Relaxed crystal structures

Zn2PCl (I-42d), relaxed in HSE06:
{"group": "I-42d", "cell": {"a": 5.591, "c": 11.536}, "sites": [["Zn", "8d", 0.196, 0.25, 0.125], ["P", "4a", 0, 0, 0], ["Cl", "4b", 0, 0, 0.5]]}

LiZn2PCl2 (I-4m2), relaxed in HSE06:
{"group": "I-4m2", "cell": {"a": 4.059, "c": 15.829}, "sites": [["Li", "2d", 0, 0.5, 0.75], ["Zn", "4f", 0, 0.5, 0.0679], ["P", "2a", 0, 0, 0], ["Cl", "4e", 0, 0, 0.3294]]}

Zn2PCl (I-42d), relaxed in HSEsol:
{"group": "I-42d", "cell": {"a": 5.498, "c": 11.401}, "sites": [["Zn", "8d", 0.2011, 0.25, 0.125], ["P", "4a", 0, 0, 0], ["Cl", "4b", 0, 0, 0.5]]}

MgZnPBr (Pna21), relaxed in HSE06:
{"group": "Pna2_1", "cell": {"a": 7.735, "b": 8.941, "c": 6.729}, "sites": [["Zn", "4a", 0.0026, 0.0088, 0.326], ["Mg", "4a", 0.417, 0.131, 0.9973], ["P", "4a", 0.0977, 0.1409, 0.0666], ["Br", "4a", 0.4258, 0.1069, 0.6091]]}

Zn2PCl (P-3m1), relaxed in HSE06:
{"group": "P-3m1", "cell": {"a": 3.981, "c": 13.615}, "sites": [["Zn", "2d", "1/3", "2/3", 0.094], ["Zn", "2d", "1/3", "2/3", 0.7159], ["P", "2d", "1/3", "2/3", 0.8816], ["Cl", "2d", "1/3", "2/3", 0.3656]]}

Zn2PCl (P41212), relaxed in HSE06:
{"group": "P4_12_12", "cell": {"a": 7.092, "c": 7.769}, "sites": [["Zn", "8b", 0.3556, 0.2752, 0.7758], ["P", "4a", 0.1734, 0.1734, 0], ["Cl", "4a", 0.7929, 0.7929, 0]]}

Zn2PCl (P212121), relaxed in HSE06:
{"group": "P2_12_12_1", "cell": {"a": 7.213, "b": 6.858, "c": 7.794}, "sites": [["Zn", "4a", 0.1135, 0.3073, 0.9222], ["Zn", "4a", -0.003, 0.3239, 0.3525], ["P", "4a", 0.9272, 0.1453, 0.1134], ["Cl", "4a", 0.4748, 0.8534, 0.1179]]}
